Relaxed structures from a DFT study of HNMe2 adsorbed on amorphous SiO2 with 4.1 Si-CH3 per nm²

They can include metastable forms and reference structures, such as a clean host or a free molecule. Learned potentials proposed many of the starting structures, and made any amorphous part.

A slab (C8H31NO54Si29), relaxed in r2SCAN+rVV10 with the first 34 atoms held:
123
Lattice="12.0481 0 0 -0.1842 12.0409 0 0 0 32" pbc="T T F"
H 6.495 8.504 5
H 1.397 2.37 5.221
H 5.891 4.253 5.189
H 11.44 11.547 5.236
O 0.269 11.591 5.618
O 0.771 2.226 5.933
O 8.161 3.645 6.092
H 10.633 4.226 6.212
Si 6.606 3.958 6.436
Si 6.571 8.685 6.449
Si 0.771 0.764 6.654
O 7.192 10.182 6.744
H 2.94 4.14 6.884
Si 9.444 3.98 7.027
O 5.941 2.668 7.147
O 7.549 7.546 7.092
O 5.076 8.57 7.086
O 2.237 0.405 7.21
O 6.488 5.182 7.481
O 9.145 0.083 7.704
O 11.695 0.874 7.784
O 9.067 5.368 7.81
O 3.884 10.753 7.875
O 9.703 2.679 7.951
Si 7.654 6.183 7.968
Si 7.948 10.878 8
Si 3.326 0.06 8.346
Si 10.2 1.178 8.301
Si 4.285 9.267 8.312
O 8.806 9.659 8.647
O 2.967 8.441 8.835
O 6.863 11.426 9.101
O 5.329 9.28 9.562
O 2.308 11.819 9.685
Si 2.998 4.305 8.335
O 2.989 5.899 8.484
O 4.468 1.165 8.66
Si 5.358 2.518 8.667
O 4.366 3.744 8.988
O 1.779 3.625 9.165
O 7.329 6.457 9.525
Si 2.846 7.032 9.597
O 6.513 2.625 9.816
O 10.339 1.087 9.901
Si 9.223 9.486 10.204
O 1.415 6.816 10.338
O 10.701 10.053 10.437
O 11.715 3.271 10.585
O 4.142 7.031 10.588
Si 1.284 3.341 10.683
O 9.045 7.974 10.715
Si 7.106 11.457 10.711
O 9.022 3.143 10.814
Si 10.444 2.334 10.933
Si 4.983 8.399 10.917
Si 7.577 2.409 11.026
Si 7.706 7.086 10.963
Si 2.028 0.323 11.13
O 7.928 0.842 11.057
O 8.202 10.355 11.093
O 1.989 1.96 11.216
O 0.339 11.868 11.355
O 6.424 7.957 11.514
O 1.67 4.599 11.672
Si 11.455 10.621 11.746
O 5.886 11.226 11.745
Si 1.175 6.16 11.81
O 3.977 9.252 11.853
O 8.063 5.982 12.063
O 0.336 9.374 12.189
O 2.798 11.668 12.244
O 10.74 1.774 12.406
O 7.061 2.73 12.533
O 11.735 6.188 12.467
O 1.956 7.222 12.785
Si 3.387 10.312 12.933
O 10.412 11.2 12.861
H 4.131 3.385 12.988
H 10.422 4.319 13.172
H 8.939 3.453 13.274
Si 1.163 8.563 13.32
Si 5.999 11.2 13.408
Si 10.312 0.658 13.504
Si 8.574 5.838 13.616
C 9.496 4.245 13.742
H 7.091 9.073 13.739
H 8.313 10.334 13.701
O 8.751 0.97 13.835
H 4.073 5.564 13.757
O 6.207 0.682 13.924
Si 7.344 1.824 13.9
O 2.268 9.592 13.864
O 4.566 10.673 13.947
N 4.104 3.48 13.997
Si 11.312 6.662 14.013
O 9.721 6.975 13.975
C 7.313 10.094 14.052
H 3.69 1.444 14.246
H 2.498 4.876 14.188
H 2.233 2.475 14.273
C 3.583 4.789 14.347
O 0.061 8.051 14.381
H 6.36 5.306 14.502
H 6.658 7.044 14.545
C 3.298 2.41 14.56
C 7.112 6.066 14.718
H 0.344 0.678 14.792
H 9.744 3.957 14.761
H -0.028 4.438 14.909
C 11.334 0.823 15.022
H 7.3 10.126 15.145
C 11.88 5.447 15.295
H 3.777 4.991 15.405
H 11.217 1.81 15.475
C 7.151 2.737 15.479
H 6.143 3.158 15.484
H 3.348 2.457 15.652
H 7.868 3.525 15.68
H 0.786 5.792 15.696
H 11.05 0.073 15.762
H 7.375 6.001 15.775
H 11.175 5.397 16.128
H 7.218 1.996 16.28

A slab (C8H31NO54Si29), relaxed in r2SCAN+rVV10 with the first 34 atoms held:
123
Lattice="12.0481 0 0 -0.1842 12.0409 0 0 0 32" pbc="T T F"
H 6.495 8.504 5
H 1.397 2.37 5.221
H 5.891 4.253 5.189
H 11.44 11.547 5.236
O 0.269 11.591 5.618
O 0.771 2.226 5.933
O 8.161 3.645 6.092
H 10.633 4.226 6.212
Si 6.606 3.958 6.436
Si 6.571 8.685 6.449
Si 0.771 0.764 6.654
O 7.192 10.182 6.744
H 2.94 4.14 6.884
Si 9.444 3.98 7.027
O 5.941 2.668 7.147
O 7.549 7.546 7.092
O 5.076 8.57 7.086
O 2.237 0.405 7.21
O 6.488 5.182 7.481
O 9.145 0.083 7.704
O 11.695 0.874 7.784
O 9.067 5.368 7.81
O 3.884 10.753 7.875
O 9.703 2.679 7.951
Si 7.654 6.183 7.968
Si 7.948 10.878 8
Si 3.326 0.06 8.346
Si 10.2 1.178 8.301
Si 4.285 9.267 8.312
O 8.806 9.659 8.647
O 2.967 8.441 8.835
O 6.863 11.426 9.101
O 5.329 9.28 9.562
O 2.308 11.819 9.685
Si 3 4.309 8.335
O 2.996 5.902 8.483
O 4.468 1.165 8.659
Si 5.358 2.517 8.667
O 4.367 3.743 8.989
O 1.778 3.638 9.167
O 7.326 6.456 9.525
Si 2.845 7.033 9.598
O 6.513 2.619 9.816
O 10.346 1.094 9.9
Si 9.222 9.484 10.204
O 1.415 6.809 10.339
O 10.699 10.052 10.442
O 11.712 3.29 10.586
O 4.138 7.034 10.593
Si 1.283 3.347 10.684
O 9.043 7.971 10.712
Si 7.108 11.457 10.711
O 9.02 3.146 10.811
Si 10.446 2.343 10.931
Si 4.981 8.402 10.918
Si 7.579 2.404 11.023
Si 7.703 7.087 10.962
Si 2.026 0.323 11.129
O 7.941 0.838 11.053
O 8.198 10.349 11.093
O 1.974 1.958 11.201
O 0.342 11.859 11.358
O 6.422 7.96 11.512
O 1.68 4.598 11.683
O 5.889 11.235 11.747
Si 1.181 6.159 11.817
O 3.976 9.261 11.85
Si 11.454 10.616 11.752
O 8.056 5.987 12.067
O 0.328 9.364 12.197
O 2.802 11.679 12.247
O 10.745 1.782 12.402
O 7.061 2.715 12.531
O 11.748 6.179 12.487
O 1.968 7.224 12.782
Si 3.391 10.322 12.932
O 10.415 11.206 12.866
H 4.239 4.458 12.975
H 10.413 4.332 13.171
H 4.1 2.151 13.292
H 8.915 3.489 13.25
Si 1.171 8.561 13.322
Si 6.008 11.196 13.41
Si 10.33 0.668 13.505
Si 8.571 5.862 13.621
C 9.484 4.261 13.738
H 7.114 9.07 13.705
H 8.322 10.342 13.709
H 2.554 2.844 13.834
O 6.233 0.672 13.941
O 8.774 0.983 13.856
Si 7.361 1.823 13.904
N 4.258 4.139 13.937
O 2.272 9.598 13.86
O 4.572 10.673 13.947
C 3.641 2.823 14.016
Si 11.309 6.668 14.025
O 9.724 7.002 13.957
C 7.321 10.085 14.044
O 0.082 8.043 14.394
H 6.338 5.388 14.491
H 2.488 5.141 14.595
H 3.98 6.102 14.621
H 6.714 7.114 14.59
C 7.123 6.111 14.731
H 0.382 0.719 14.758
H 9.725 3.949 14.751
C 3.573 5.103 14.779
C 11.373 0.84 15.008
H 3.807 2.401 15.011
H -0.018 4.462 14.951
H 7.296 10.094 15.136
C 11.813 5.457 15.338
H 6.168 3.298 15.377
H 11.243 1.821 15.47
C 7.124 2.775 15.454
H 11.118 0.079 15.749
H 7.894 3.499 15.699
H 3.72 4.834 15.83
H 0.661 5.834 15.832
H 7.386 6.003 15.785
H 11.037 5.361 16.1
H 7.058 2.05 16.268

A slab (C8H31NO54Si29), relaxed in r2SCAN+rVV10 with the first 34 atoms held:
123
Lattice="12.0481 0 0 -0.1842 12.0409 0 0 0 32" pbc="T T F"
H 6.495 8.504 5
H 1.397 2.37 5.221
H 5.891 4.253 5.189
H 11.44 11.547 5.236
O 0.269 11.591 5.618
O 0.771 2.226 5.933
O 8.161 3.645 6.092
H 10.633 4.226 6.212
Si 6.606 3.958 6.436
Si 6.571 8.685 6.449
Si 0.771 0.764 6.654
O 7.192 10.182 6.744
H 2.94 4.14 6.884
Si 9.444 3.98 7.027
O 5.941 2.668 7.147
O 7.549 7.546 7.092
O 5.076 8.57 7.086
O 2.237 0.405 7.21
O 6.488 5.182 7.481
O 9.145 0.083 7.704
O 11.695 0.874 7.784
O 9.067 5.368 7.81
O 3.884 10.753 7.875
O 9.703 2.679 7.951
Si 7.654 6.183 7.968
Si 7.948 10.878 8
Si 3.326 0.06 8.346
Si 10.2 1.178 8.301
Si 4.285 9.267 8.312
O 8.806 9.659 8.647
O 2.967 8.441 8.835
O 6.863 11.426 9.101
O 5.329 9.28 9.562
O 2.308 11.819 9.685
Si 2.997 4.306 8.335
O 2.994 5.9 8.477
O 4.469 1.164 8.659
Si 5.356 2.518 8.666
O 4.364 3.743 8.985
O 1.776 3.634 9.17
O 7.333 6.452 9.529
Si 2.849 7.03 9.592
O 6.511 2.623 9.816
O 10.331 1.085 9.901
Si 9.224 9.482 10.204
O 1.419 6.816 10.331
O 10.705 10.041 10.439
O 11.706 3.271 10.582
O 4.144 7.03 10.584
Si 1.276 3.343 10.685
O 9.043 7.972 10.716
Si 7.105 11.452 10.711
O 9.015 3.139 10.821
Si 10.438 2.332 10.933
Si 4.983 8.396 10.915
Si 7.569 2.406 11.028
Si 7.706 7.085 10.967
Si 2.02 0.325 11.126
O 7.919 0.838 11.066
O 8.206 10.356 11.093
O 1.973 1.958 11.211
O 0.333 11.863 11.348
O 6.423 7.958 11.512
O 1.65 4.598 11.681
Si 11.459 10.611 11.746
O 5.885 11.213 11.745
Si 1.165 6.16 11.799
O 3.971 9.25 11.847
O 8.063 5.993 12.081
O 0.349 9.372 12.192
O 2.786 11.668 12.245
O 10.736 1.768 12.405
O 11.716 6.215 12.433
O 7.052 2.72 12.54
O 1.952 7.206 12.788
Si 3.379 10.313 12.921
O 10.417 11.191 12.863
H 10.403 4.315 13.159
H 8.926 3.445 13.293
Si 1.167 8.553 13.323
Si 6.001 11.182 13.406
Si 10.321 0.649 13.503
Si 8.571 5.84 13.635
C 9.488 4.241 13.747
H 7.076 9.052 13.733
H 8.307 10.31 13.712
O 8.759 0.96 13.845
O 6.212 0.664 13.928
Si 7.351 1.802 13.894
O 2.277 9.581 13.867
O 4.558 10.668 13.942
Si 11.326 6.652 13.998
O 9.735 6.955 14.006
C 7.304 10.069 14.053
O 0.063 8.046 14.384
H 6.312 5.406 14.461
H 3.959 7.094 14.548
H 6.742 7.095 14.723
H 0.357 0.701 14.783
H 9.756 3.963 14.764
H -0.05 4.391 14.828
C 7.126 6.072 14.753
C 11.345 0.82 15.018
H 7.278 10.083 15.146
C -0.069 5.41 15.209
H 11.206 1.798 15.483
C 7.137 2.73 15.465
H 6.13 3.151 15.5
H 0.955 5.699 15.459
H 4.507 9.15 15.537
C 3.899 7.222 15.63
H 7.847 3.526 15.656
H 11.081 0.054 15.751
H 7.379 5.865 15.795
H 2.837 7.365 15.899
H 11.405 5.42 16.139
H 4.236 6.293 16.099
N 4.753 8.314 16.053
H 7.211 1.999 16.274
C 4.643 8.573 17.477
H 5.243 9.445 17.743
H 3.608 8.749 17.815
H 5.03 7.717 18.035

A slab (C8H31NO54Si29), relaxed in r2SCAN+rVV10 with the first 34 atoms held:
123
Lattice="12.0481 0 0 -0.1842 12.0409 0 0 0 32" pbc="T T F"
H 6.495 8.504 5
H 1.397 2.37 5.221
H 5.891 4.253 5.189
H 11.44 11.547 5.236
O 0.269 11.591 5.618
O 0.771 2.226 5.933
O 8.161 3.645 6.092
H 10.633 4.226 6.212
Si 6.606 3.958 6.436
Si 6.571 8.685 6.449
Si 0.771 0.764 6.654
O 7.192 10.182 6.744
H 2.94 4.14 6.884
Si 9.444 3.98 7.027
O 5.941 2.668 7.147
O 7.549 7.546 7.092
O 5.076 8.57 7.086
O 2.237 0.405 7.21
O 6.488 5.182 7.481
O 9.145 0.083 7.704
O 11.695 0.874 7.784
O 9.067 5.368 7.81
O 3.884 10.753 7.875
O 9.703 2.679 7.951
Si 7.654 6.183 7.968
Si 7.948 10.878 8
Si 3.326 0.06 8.346
Si 10.2 1.178 8.301
Si 4.285 9.267 8.312
O 8.806 9.659 8.647
O 2.967 8.441 8.835
O 6.863 11.426 9.101
O 5.329 9.28 9.562
O 2.308 11.819 9.685
Si 2.996 4.304 8.335
O 2.984 5.898 8.479
O 4.469 1.165 8.659
Si 5.356 2.519 8.665
O 4.366 3.746 8.985
O 1.78 3.626 9.172
O 7.334 6.454 9.527
Si 2.849 7.03 9.594
O 6.512 2.623 9.814
O 10.332 1.085 9.901
Si 9.226 9.488 10.204
O 1.422 6.818 10.34
O 10.702 10.056 10.447
O 11.712 3.266 10.585
O 4.151 7.025 10.577
Si 1.282 3.336 10.689
O 9.05 7.975 10.714
Si 7.105 11.455 10.71
O 9.017 3.142 10.819
Si 10.439 2.331 10.935
Si 4.988 8.392 10.915
Si 7.571 2.407 11.024
Si 7.713 7.086 10.962
Si 2.03 0.319 11.133
O 7.921 0.84 11.066
O 8.201 10.354 11.093
O 1.986 1.956 11.22
O 0.342 11.863 11.362
O 6.431 7.955 11.511
O 1.654 4.595 11.683
O 5.884 11.22 11.743
Si 1.167 6.158 11.807
Si 11.458 10.618 11.758
O 3.986 9.234 11.862
O 8.073 5.988 12.068
O 0.337 9.367 12.197
O 2.816 11.649 12.222
O 10.728 1.775 12.41
O 11.716 6.206 12.44
O 7.048 2.724 12.535
O 1.948 7.202 12.8
Si 3.385 10.3 12.93
O 10.417 11.202 12.874
H 10.397 4.308 13.186
H 8.918 3.442 13.295
Si 1.162 8.553 13.327
Si 5.997 11.191 13.402
Si 10.324 0.662 13.517
Si 8.568 5.84 13.624
H 7.106 9.075 13.716
H 8.315 10.347 13.709
C 9.473 4.237 13.76
O 6.199 0.676 13.922
O 8.753 0.968 13.851
Si 7.347 1.81 13.891
H 2.371 3.114 13.904
O 2.274 9.578 13.866
O 4.564 10.669 13.947
Si 11.322 6.652 14
O 9.728 6.954 14.004
C 7.315 10.093 14.048
H 3.615 1.138 14.218
H 6.296 5.417 14.444
O 0.057 8.045 14.387
H 6.72 7.12 14.583
C 7.1 6.105 14.713
H 0.366 0.789 14.789
H 9.725 3.958 14.781
N 2.886 1.339 14.893
C 2.62 2.766 14.908
H 11.952 4.389 14.854
C 11.346 0.849 15.028
H 7.292 10.11 15.141
C 11.961 5.413 15.22
H 3.463 3.371 15.286
H 11.156 1.811 15.51
C 7.108 2.745 15.456
H 6.086 3.13 15.488
H 0.947 5.678 15.452
H 1.765 2.965 15.561
H 7.789 3.567 15.642
H 11.118 0.061 15.749
H 7.335 5.971 15.77
H 3.398 11.84 16.122
C 3.3 0.849 16.197
H 11.399 5.449 16.157
H 7.205 2.026 16.273
H 4.15 1.409 16.624
H 2.464 0.933 16.897
